Relaxed structures from a DFT study of N on O's site in amorphous In-Zn oxide (In:Zn = 1:5)

They can include metastable forms and reference structures, such as a clean host or a free molecule. Learned potentials proposed many of the starting structures, and made any amorphous part.

A periodic cell (In12NO77Zn60, net moment 1 μB), relaxed in r2SCAN:
150
Lattice="12.3083 0 0 0 12.3083 0 0 0 12.3083" pbc="T T T"
O 0.572 0.35 0.148
Zn 10.004 7.761 0.073
Zn 6.754 0.202 0.236
O 5.641 7.327 0.226
Zn 8.409 10.099 0.237
Zn 7.521 6.59 0.275
O 9.858 5.808 0.403
Zn 9.334 2.065 0.536
Zn 6.31 3.406 0.466
O 1.075 5.301 0.714
Zn 11.258 11.921 0.983
O 2.88 7.852 1.148
O 5.196 11.562 1.246
O 3.094 1.479 1.289
O 4.768 4.505 1.263
O 9.124 8.75 1.545
O 7.861 2.984 1.558
O 7.936 11.548 1.616
In 2.898 5.754 1.679
In 11.628 5.636 1.764
Zn 4.774 8.026 1.798
In 1.25 9.239 1.766
Zn 1.473 0.516 1.89
O 10.323 1.044 1.913
Zn 8.77 4.68 1.902
N 11.716 7.823 2.02
O 7.51 6.1 2.204
O 12.051 10.66 2.238
Zn 3.826 3.006 2.281
Zn 6.495 10.661 2.448
Zn 10.542 9.442 2.608
O 2.495 11.131 2.574
O 10.427 4.131 2.713
O 6.17 8.835 2.844
In 4.177 0.087 2.856
Zn 5.779 5.378 2.915
Zn 7.937 7.874 2.895
O 2.53 4.191 2.984
Zn 9.076 12.274 2.975
O 4.291 6.617 3.138
O 5.199 1.902 3.167
Zn 11.164 2.292 3.153
Zn 7.098 2.509 3.311
O 0.445 1.123 3.486
O 1.608 8.444 3.701
O 12.154 5.712 3.932
Zn 11.918 11.623 3.932
Zn 12.162 7.653 4.021
O 10.084 10.897 3.983
O 8.213 1.188 4.229
O 6.347 4.087 4.181
Zn 2.343 10.223 4.333
O 5.664 11.258 4.265
Zn 1.402 4.685 4.4
Zn 3.127 7.368 4.501
Zn 10.556 4.732 4.641
O 8.664 8.214 4.589
Zn 5.616 9.188 4.673
O 3.473 0.752 4.92
Zn 4.874 2.357 5.081
O 10.791 2.749 5.055
O 3.728 9.161 5.16
O 1.027 11.332 5.248
Zn 7.137 12.238 5.227
In 1.511 1.112 5.38
O 11.507 8.617 5.531
Zn 9.134 2.057 5.748
O 1.407 3.23 5.718
O 2.274 6.042 5.651
In 9.626 9.721 5.694
Zn 6.433 4.446 6.036
Zn 4.615 11.965 6.026
O 9.776 5.728 6.054
Zn 8.022 7.239 6.109
O 5.929 1.128 6.271
O 6.214 8.357 6.293
O 7.978 10.932 6.405
O 4.529 3.716 6.485
Zn 0.238 10.013 6.473
Zn 11.986 2.773 6.577
O 7.912 3.293 6.626
Zn 2.748 4.442 6.71
Zn 10.866 7.186 6.739
Zn 1.76 7.198 7.115
Zn 3.708 9.222 7.126
O 11.037 11.052 7.073
O 7.08 5.868 7.156
O 1.728 9.186 7.334
Zn 6.561 9.962 7.32
O 9.338 8.295 7.368
O 9.114 1.155 7.538
O 0.754 1.257 7.482
O 4.677 10.867 7.596
Zn 7.159 1.731 7.699
In 8.99 4.7 7.749
Zn 5.656 7.074 7.723
O 3.703 7.334 7.78
Zn 9.299 11.596 7.789
O 10.959 3.667 7.917
O 0.028 6.722 7.884
Zn 4.726 2.979 8.242
Zn 0.091 4.836 8.361
Zn 12.053 12.121 8.416
O 1.939 4.261 8.517
Zn 1.832 2.28 8.787
Zn 10.106 2.14 8.925
O 6.942 9.171 9.031
O 3.661 1.7 9.127
O 6.316 3.393 9.104
Zn 4.549 12.24 9.077
O 6.472 0.446 9.167
Zn 1.59 9.363 9.213
In 8.973 8.36 9.42
O 8.937 6.047 9.452
Zn 3.506 6.592 9.536
O 9.145 10.715 9.491
O 8.855 3.371 9.701
Zn 7.001 5.152 9.695
O 5.594 6.604 9.7
O 0.57 10.869 9.708
Zn 7.242 11.101 9.749
Zn 12.183 7.142 9.842
O 11.174 0.871 9.884
O 1.764 7.625 10.017
Zn 7.124 2.092 10.336
O 11.968 5.239 10.305
O 10.845 8.242 10.636
Zn 9.7 12.158 10.724
In 6.028 8.46 10.783
O 4.098 9.27 10.837
O 1.639 2.524 10.854
In 9.976 4.672 10.907
O 3.481 11.982 10.865
In 1.464 4.594 11.1
O 3.319 5.453 11.087
Zn 11.704 9.94 11.091
Zn 1.646 11.49 11.297
Zn 12.121 1.821 11.406
O 8.147 8.114 11.417
O 8.311 0.999 11.518
In 3.563 1.667 11.5
O 6.688 10.588 11.547
Zn 2.613 8.323 11.619
O 6.974 4.907 11.672
O 5.643 1.85 11.837
Zn 5.084 5.59 11.769
Zn 4.606 10.758 11.934
O 10.798 3.061 12.027
O 1.179 9.709 12.039
O 10.263 10.826 12.058

A periodic cell (In12NO77Zn60, net moment 1 μB), relaxed in HSE06:
150
Lattice="12.3083 0 0 0 12.3083 0 0 0 12.3083" pbc="T T T"
Zn 9.963 7.738 0.032
O 0.572 0.357 0.152
O 5.622 7.324 0.213
Zn 6.767 0.197 0.257
Zn 7.485 6.574 0.264
Zn 8.425 10.112 0.26
O 9.881 5.794 0.389
Zn 9.334 2.068 0.538
Zn 6.299 3.41 0.472
O 1.077 5.288 0.741
Zn 11.267 11.919 0.991
O 2.866 7.84 1.153
O 3.095 1.49 1.28
O 4.756 4.515 1.256
O 5.198 11.584 1.258
O 9.147 8.736 1.529
O 7.854 2.989 1.558
O 7.939 11.541 1.641
In 2.9 5.759 1.69
In 11.63 5.63 1.769
Zn 4.777 8.014 1.796
In 1.229 9.219 1.761
Zn 1.481 0.521 1.89
O 10.326 1.045 1.916
Zn 8.773 4.683 1.883
N 11.725 7.801 2.031
O 7.514 6.106 2.19
O 12.054 10.647 2.239
Zn 3.819 3.013 2.271
Zn 6.478 10.671 2.458
Zn 10.532 9.447 2.624
O 2.51 11.155 2.573
O 10.428 4.144 2.706
O 6.171 8.838 2.839
In 4.18 0.103 2.861
Zn 5.783 5.378 2.912
Zn 7.943 7.881 2.885
O 2.539 4.207 2.984
Zn 9.082 12.284 2.986
O 4.291 6.617 3.135
O 5.182 1.911 3.179
Zn 11.167 2.298 3.153
Zn 7.091 2.513 3.316
O 0.448 1.123 3.49
O 1.599 8.446 3.683
O 12.154 5.701 3.927
Zn 11.928 11.621 3.925
O 10.089 10.902 3.996
Zn 12.177 7.632 4.056
O 8.206 1.19 4.237
O 6.355 4.096 4.181
Zn 2.342 10.224 4.309
O 5.665 11.267 4.273
Zn 1.402 4.679 4.395
Zn 3.123 7.371 4.493
Zn 10.558 4.732 4.646
O 8.655 8.227 4.588
Zn 5.617 9.187 4.669
O 3.47 0.749 4.927
Zn 4.868 2.348 5.097
O 10.793 2.754 5.053
O 3.727 9.163 5.14
O 1.033 11.332 5.243
Zn 7.14 12.243 5.244
In 1.515 1.102 5.373
O 11.492 8.621 5.533
O 2.263 6.05 5.646
O 1.411 3.211 5.697
In 9.62 9.721 5.691
Zn 9.139 2.058 5.75
Zn 6.445 4.439 6.041
Zn 4.625 11.965 6.022
O 9.783 5.739 6.059
Zn 8.021 7.252 6.119
O 5.933 1.131 6.286
O 6.203 8.361 6.3
O 7.981 10.922 6.406
O 4.534 3.714 6.494
Zn 0.234 10.017 6.459
Zn 11.996 2.771 6.571
O 7.942 3.313 6.623
Zn 2.75 4.439 6.681
Zn 10.859 7.2 6.757
Zn 1.758 7.201 7.12
Zn 3.707 9.218 7.099
O 11.038 11.051 7.082
O 7.082 5.869 7.158
O 1.727 9.191 7.325
Zn 6.561 9.956 7.329
O 9.332 8.31 7.374
O 9.106 1.155 7.54
O 0.765 1.252 7.467
O 4.67 10.864 7.59
Zn 7.167 1.757 7.707
In 9.011 4.712 7.743
Zn 5.653 7.064 7.725
O 3.701 7.335 7.778
Zn 9.297 11.593 7.784
O 10.979 3.676 7.909
O 0.027 6.727 7.893
Zn 4.716 2.98 8.253
Zn 0.108 4.843 8.373
Zn 12.056 12.126 8.418
O 1.947 4.249 8.481
Zn 1.84 2.285 8.779
Zn 10.099 2.156 8.911
O 6.941 9.17 9.045
O 3.66 1.696 9.14
O 6.339 3.354 9.075
Zn 4.548 12.238 9.073
O 6.467 0.423 9.177
Zn 1.593 9.374 9.197
O 8.956 6.05 9.439
In 8.963 8.357 9.416
Zn 3.494 6.596 9.532
O 9.139 10.72 9.492
O 8.869 3.404 9.69
Zn 7.017 5.127 9.689
O 5.59 6.59 9.703
O 0.571 10.87 9.716
Zn 7.245 11.089 9.781
O 11.166 0.882 9.872
Zn 12.191 7.14 9.85
O 1.765 7.649 10.02
Zn 7.08 2.052 10.348
O 11.992 5.236 10.318
O 10.837 8.245 10.619
Zn 9.701 12.164 10.718
In 6.025 8.447 10.779
O 1.648 2.533 10.86
In 9.998 4.67 10.894
O 4.115 9.269 10.859
O 3.474 11.981 10.876
In 1.458 4.582 11.143
O 3.296 5.44 11.068
Zn 11.695 9.936 11.085
Zn 1.637 11.483 11.308
Zn 12.123 1.816 11.395
O 8.131 8.086 11.399
O 8.306 0.999 11.523
In 3.556 1.654 11.501
Zn 2.617 8.339 11.626
O 6.696 10.575 11.574
O 6.947 4.895 11.659
Zn 5.064 5.591 11.749
O 5.623 1.855 11.842
Zn 4.625 10.774 11.935
O 10.796 3.057 12.011
O 1.17 9.706 12.053
O 10.268 10.841 12.056

A periodic cell (In12NO77Zn60, charge -1), relaxed in r2SCAN:
150
Lattice="12.3083 0 0 0 12.3083 0 0 0 12.3083" pbc="T T T"
Zn 6.755 0.224 0.233
O 0.572 0.346 0.152
O 5.669 7.345 0.24
Zn 8.382 10.08 0.2
Zn 7.611 6.641 0.273
Zn 10.235 7.802 0.312
O 9.794 5.803 0.405
Zn 9.342 2.066 0.544
Zn 6.324 3.429 0.453
O 1.099 5.216 0.722
Zn 11.273 11.893 1.001
O 2.87 7.794 1.123
O 5.198 11.57 1.244
O 3.095 1.506 1.262
O 4.772 4.508 1.269
O 7.864 2.99 1.557
O 8.961 8.802 1.556
O 7.92 11.595 1.608
In 2.898 5.72 1.703
In 1.11 9.036 1.71
In 11.649 5.615 1.77
Zn 4.755 8.014 1.796
Zn 1.496 0.506 1.886
O 10.334 1.035 1.908
Zn 8.775 4.692 1.891
N 11.619 7.778 1.877
O 7.498 6.096 2.22
O 12.055 10.604 2.23
Zn 3.838 2.997 2.275
Zn 6.512 10.647 2.421
Zn 10.479 9.408 2.578
O 2.52 11.206 2.59
O 10.429 4.117 2.712
In 4.205 0.092 2.874
Zn 5.782 5.381 2.924
Zn 7.884 7.882 2.913
O 6.117 8.852 2.861
O 2.56 4.172 3.031
Zn 9.076 12.271 2.969
O 5.215 1.902 3.159
Zn 11.168 2.284 3.154
O 4.283 6.612 3.151
Zn 7.107 2.516 3.307
O 0.441 1.114 3.479
O 1.601 8.432 3.685
O 12.156 5.694 3.946
Zn 12.116 7.648 3.936
Zn 11.931 11.589 3.902
O 10.08 10.9 3.977
O 8.226 1.201 4.228
O 6.32 4.074 4.199
Zn 2.324 10.206 4.253
O 5.671 11.273 4.271
Zn 1.401 4.683 4.417
Zn 3.104 7.38 4.501
Zn 10.563 4.725 4.645
O 8.641 8.213 4.603
Zn 5.585 9.211 4.684
O 3.487 0.799 4.945
Zn 4.885 2.385 5.079
O 10.8 2.744 5.06
O 3.704 9.179 5.166
O 1.032 11.322 5.233
Zn 7.146 12.247 5.217
In 1.509 1.099 5.366
O 11.497 8.605 5.49
O 1.413 3.219 5.729
O 2.277 6.04 5.666
In 9.626 9.72 5.683
Zn 9.14 2.061 5.752
Zn 6.437 4.46 6.048
Zn 4.619 11.988 6.03
O 9.781 5.723 6.062
Zn 8.021 7.253 6.132
O 5.945 1.143 6.264
O 6.205 8.371 6.294
Zn 0.239 9.996 6.434
O 7.985 10.942 6.401
O 4.537 3.733 6.503
Zn 11.994 2.765 6.582
O 7.917 3.3 6.631
Zn 2.749 4.438 6.718
Zn 10.871 7.192 6.724
Zn 1.757 7.197 7.122
Zn 3.685 9.243 7.123
O 11.046 11.037 7.071
O 7.079 5.881 7.166
O 1.708 9.183 7.345
Zn 6.561 9.977 7.312
O 9.351 8.302 7.384
O 0.757 1.242 7.48
O 9.126 1.158 7.54
O 4.67 10.883 7.595
Zn 7.168 1.732 7.696
Zn 5.655 7.103 7.726
In 8.995 4.702 7.759
O 3.698 7.352 7.785
Zn 9.312 11.595 7.782
O 10.966 3.663 7.917
O 0.019 6.734 7.897
Zn 4.738 2.997 8.258
Zn 0.081 4.847 8.367
Zn 12.056 12.108 8.416
O 1.925 4.257 8.519
Zn 1.829 2.271 8.782
Zn 10.117 2.141 8.933
O 6.946 9.194 9.018
O 3.668 1.711 9.124
O 6.325 3.419 9.114
Zn 4.553 12.248 9.078
O 6.477 0.465 9.159
Zn 1.565 9.343 9.223
O 8.941 6.047 9.45
Zn 3.52 6.584 9.532
In 8.994 8.36 9.451
O 9.158 10.73 9.49
O 8.869 3.376 9.7
Zn 7.001 5.181 9.708
O 5.599 6.628 9.693
O 0.57 10.866 9.716
Zn 7.25 11.113 9.731
O 11.184 0.868 9.883
Zn 12.173 7.145 9.866
O 1.77 7.605 10.024
Zn 7.138 2.111 10.333
O 11.972 5.237 10.316
O 10.845 8.23 10.687
Zn 9.704 12.166 10.735
O 1.633 2.514 10.838
In 6.045 8.474 10.783
O 4.112 9.281 10.837
In 9.967 4.688 10.923
O 3.477 11.99 10.859
O 3.361 5.4 11.046
In 1.483 4.588 11.083
Zn 11.693 9.94 11.09
Zn 1.649 11.481 11.314
Zn 12.123 1.819 11.415
O 8.124 8.157 11.389
O 8.32 1.019 11.51
In 3.568 1.679 11.491
O 6.676 10.636 11.527
Zn 2.638 8.333 11.609
O 6.985 4.94 11.682
O 5.651 1.869 11.828
Zn 5.098 5.625 11.799
Zn 4.609 10.774 11.935
O 10.801 3.064 12.026
O 1.185 9.694 12.029
O 10.259 10.83 12.063

A periodic cell (In12NO77Zn60, charge -1), relaxed in HSE06:
150
Lattice="12.3083 0 0 0 12.3083 0 0 0 12.3083" pbc="T T T"
O 0.576 0.353 0.157
O 5.656 7.341 0.228
Zn 8.392 10.092 0.214
Zn 6.77 0.223 0.254
Zn 7.586 6.625 0.262
Zn 10.207 7.783 0.304
O 9.798 5.784 0.388
Zn 9.346 2.066 0.548
Zn 6.314 3.432 0.459
O 1.09 5.216 0.749
Zn 11.291 11.886 1.011
O 2.853 7.775 1.121
O 3.096 1.537 1.236
O 4.763 4.52 1.263
O 5.202 11.599 1.258
O 7.857 2.991 1.559
O 8.957 8.797 1.55
O 7.924 11.586 1.629
In 2.9 5.721 1.706
In 1.059 8.97 1.683
In 11.639 5.613 1.778
Zn 4.757 7.996 1.792
Zn 1.515 0.533 1.883
O 10.34 1.032 1.911
Zn 8.773 4.694 1.875
N 11.589 7.755 1.881
O 7.498 6.102 2.21
O 12.064 10.577 2.225
Zn 3.833 3.007 2.262
Zn 6.495 10.656 2.428
Zn 10.467 9.407 2.577
O 2.547 11.27 2.61
O 10.427 4.129 2.708
In 4.225 0.113 2.893
Zn 5.784 5.38 2.923
Zn 7.879 7.888 2.913
O 6.109 8.856 2.858
O 2.563 4.187 3.024
Zn 9.085 12.276 2.977
O 4.279 6.61 3.146
O 5.2 1.92 3.175
Zn 11.169 2.288 3.155
Zn 7.104 2.52 3.316
O 0.443 1.116 3.483
O 1.592 8.434 3.655
O 12.152 5.684 3.943
Zn 12.124 7.631 3.948
Zn 11.946 11.581 3.885
O 10.089 10.895 3.98
O 8.223 1.198 4.234
O 6.332 4.085 4.202
Zn 2.317 10.207 4.215
O 5.674 11.283 4.282
Zn 1.4 4.678 4.41
Zn 3.095 7.383 4.487
O 8.627 8.224 4.61
Zn 10.56 4.725 4.651
Zn 5.579 9.214 4.681
O 3.489 0.809 4.972
Zn 4.88 2.381 5.101
O 10.799 2.75 5.059
O 3.695 9.179 5.14
O 1.035 11.321 5.224
Zn 7.151 12.25 5.237
In 1.514 1.089 5.357
O 11.486 8.603 5.487
O 1.415 3.204 5.706
O 2.266 6.048 5.658
In 9.625 9.717 5.678
Zn 9.146 2.059 5.754
Zn 4.63 11.995 6.037
Zn 6.451 4.452 6.056
O 9.789 5.733 6.069
Zn 8.018 7.268 6.151
O 5.956 1.149 6.279
O 6.186 8.376 6.301
Zn 0.236 9.997 6.416
O 7.991 10.928 6.402
O 4.542 3.737 6.515
Zn 12.005 2.764 6.576
O 7.95 3.32 6.629
Zn 2.749 4.436 6.686
Zn 10.867 7.205 6.742
Zn 1.754 7.199 7.126
Zn 3.684 9.238 7.092
O 11.049 11.032 7.078
O 7.08 5.883 7.171
O 1.708 9.187 7.333
Zn 6.564 9.968 7.324
O 9.349 8.315 7.396
O 0.767 1.239 7.463
O 9.122 1.155 7.541
O 4.666 10.877 7.592
Zn 7.179 1.758 7.706
Zn 5.646 7.088 7.728
In 9.018 4.711 7.754
O 3.694 7.351 7.784
Zn 9.313 11.588 7.779
O 10.986 3.672 7.911
O 0.019 6.738 7.907
Zn 4.726 2.997 8.269
Zn 0.101 4.853 8.381
Zn 12.063 12.111 8.415
O 1.938 4.248 8.482
Zn 1.836 2.28 8.772
Zn 10.113 2.154 8.919
O 6.95 9.191 9.033
O 3.666 1.706 9.137
O 6.348 3.381 9.081
Zn 4.553 12.243 9.079
O 6.473 0.444 9.167
Zn 1.567 9.354 9.204
O 8.957 6.046 9.439
Zn 3.504 6.585 9.531
In 8.991 8.355 9.457
O 9.156 10.735 9.494
O 8.881 3.4 9.691
Zn 7.012 5.157 9.699
O 5.591 6.613 9.699
O 0.573 10.867 9.723
Zn 7.256 11.102 9.758
O 11.179 0.877 9.871
Zn 12.183 7.141 9.877
O 1.773 7.629 10.025
Zn 7.103 2.075 10.343
O 11.992 5.233 10.33
O 10.842 8.228 10.68
Zn 9.71 12.17 10.732
O 1.638 2.526 10.837
In 6.048 8.462 10.781
In 9.984 4.684 10.911
O 4.136 9.281 10.863
O 3.472 11.989 10.87
O 3.334 5.39 11.039
In 1.472 4.576 11.13
Zn 11.685 9.937 11.081
Zn 1.643 11.472 11.327
Zn 12.126 1.813 11.402
O 8.118 8.139 11.38
O 8.32 1.018 11.516
In 3.564 1.67 11.484
O 6.683 10.628 11.55
Zn 2.645 8.353 11.613
O 6.96 4.929 11.668
O 5.637 1.877 11.826
Zn 5.081 5.627 11.778
Zn 4.63 10.794 11.938
O 10.8 3.059 12.011
O 1.177 9.685 12.04
O 10.267 10.841 12.064

A periodic cell (In12O78Zn60), relaxed in r2SCAN:
150
Lattice="12.3083 0 0 0 12.3083 0 0 0 12.3083" pbc="T T T"
Zn 9.981 7.785 0.106
O 0.566 0.343 0.174
O 5.622 7.335 0.241
Zn 6.739 0.221 0.257
Zn 7.503 6.61 0.296
Zn 8.382 10.125 0.261
O 9.901 5.829 0.438
Zn 6.314 3.415 0.479
Zn 9.334 2.064 0.553
O 1.072 5.356 0.705
Zn 11.264 11.903 1.017
O 2.872 7.852 1.161
O 3.093 1.49 1.299
O 4.769 4.51 1.275
O 5.185 11.565 1.262
O 9.048 8.767 1.547
O 7.863 2.993 1.574
O 7.915 11.586 1.639
In 2.903 5.757 1.684
In 11.645 5.648 1.779
Zn 4.762 8.035 1.817
In 1.242 9.202 1.798
Zn 1.479 0.528 1.907
O 10.327 1.041 1.925
Zn 8.776 4.69 1.911
O 11.714 7.81 2.014
O 7.505 6.1 2.216
Zn 3.827 3.012 2.294
O 12.031 10.596 2.258
Zn 6.49 10.669 2.464
Zn 10.486 9.436 2.584
O 2.488 11.15 2.594
O 10.429 4.137 2.725
In 4.176 0.094 2.876
Zn 5.777 5.378 2.931
Zn 7.907 7.881 2.912
O 6.147 8.849 2.868
O 2.503 4.187 2.969
Zn 9.069 12.289 2.995
O 5.196 1.91 3.182
Zn 11.161 2.292 3.167
O 4.287 6.614 3.152
Zn 7.096 2.52 3.326
O 0.435 1.113 3.498
O 1.643 8.461 3.723
O 12.156 5.715 3.915
Zn 11.918 11.601 3.936
O 10.073 10.912 3.996
Zn 12.237 7.634 4.054
O 6.336 4.091 4.204
O 8.211 1.205 4.25
Zn 2.358 10.235 4.35
O 5.664 11.274 4.285
Zn 1.407 4.685 4.407
Zn 3.149 7.382 4.527
Zn 10.555 4.735 4.649
O 8.667 8.212 4.594
Zn 5.619 9.207 4.701
O 3.471 0.765 4.941
Zn 4.875 2.369 5.099
O 10.793 2.755 5.068
O 3.74 9.178 5.197
Zn 7.136 12.252 5.245
O 1.024 11.332 5.26
In 1.503 1.11 5.391
O 11.498 8.629 5.506
O 1.405 3.233 5.726
O 2.267 6.047 5.659
In 9.617 9.731 5.696
Zn 9.137 2.064 5.77
Zn 4.613 11.976 6.046
Zn 6.434 4.454 6.059
O 9.787 5.732 6.066
Zn 8.026 7.246 6.123
O 5.926 1.14 6.292
O 6.228 8.361 6.311
O 7.975 10.941 6.42
O 4.527 3.727 6.507
Zn 0.231 10.012 6.475
Zn 11.986 2.773 6.592
O 7.915 3.301 6.646
Zn 2.742 4.446 6.724
Zn 10.869 7.204 6.736
Zn 1.762 7.2 7.132
O 11.037 11.049 7.095
O 7.086 5.876 7.176
Zn 3.7 9.236 7.156
O 1.717 9.187 7.348
Zn 6.558 9.972 7.335
O 9.343 8.305 7.378
O 0.752 1.258 7.498
O 9.114 1.159 7.558
O 4.674 10.878 7.617
Zn 7.16 1.738 7.718
Zn 5.66 7.085 7.739
In 8.998 4.707 7.764
O 3.702 7.341 7.795
Zn 9.299 11.598 7.805
O 10.959 3.666 7.932
O 0.022 6.733 7.893
Zn 4.726 2.985 8.262
Zn 0.082 4.846 8.368
Zn 12.051 12.121 8.437
O 1.929 4.264 8.53
Zn 1.826 2.282 8.805
Zn 10.104 2.144 8.948
O 6.937 9.179 9.044
O 3.659 1.709 9.15
O 6.317 3.4 9.122
Zn 4.546 12.247 9.099
O 6.469 0.453 9.186
Zn 1.574 9.363 9.226
In 8.969 8.361 9.433
O 8.945 6.049 9.465
O 9.144 10.72 9.509
Zn 3.505 6.597 9.551
O 8.858 3.379 9.725
Zn 7.009 5.159 9.71
O 5.592 6.607 9.715
O 0.564 10.868 9.738
Zn 7.241 11.108 9.766
O 11.172 0.872 9.904
Zn 12.171 7.149 9.857
O 1.757 7.625 10.03
O 11.964 5.244 10.313
Zn 7.127 2.099 10.353
O 10.834 8.244 10.66
Zn 9.697 12.161 10.746
In 6.021 8.467 10.796
O 1.629 2.528 10.873
In 9.979 4.683 10.933
O 4.088 9.276 10.852
O 3.467 11.985 10.885
In 1.46 4.6 11.105
O 3.319 5.449 11.096
Zn 11.687 9.943 11.11
Zn 1.641 11.474 11.333
Zn 12.117 1.817 11.43
O 8.127 8.098 11.411
O 8.308 1.004 11.534
In 3.558 1.672 11.514
Zn 2.604 8.327 11.632
O 6.679 10.596 11.562
O 6.982 4.918 11.689
Zn 5.086 5.593 11.776
O 5.64 1.86 11.853
O 10.799 3.067 12.047
Zn 4.598 10.762 11.952
O 1.153 9.69 12.077
O 10.251 10.829 12.086
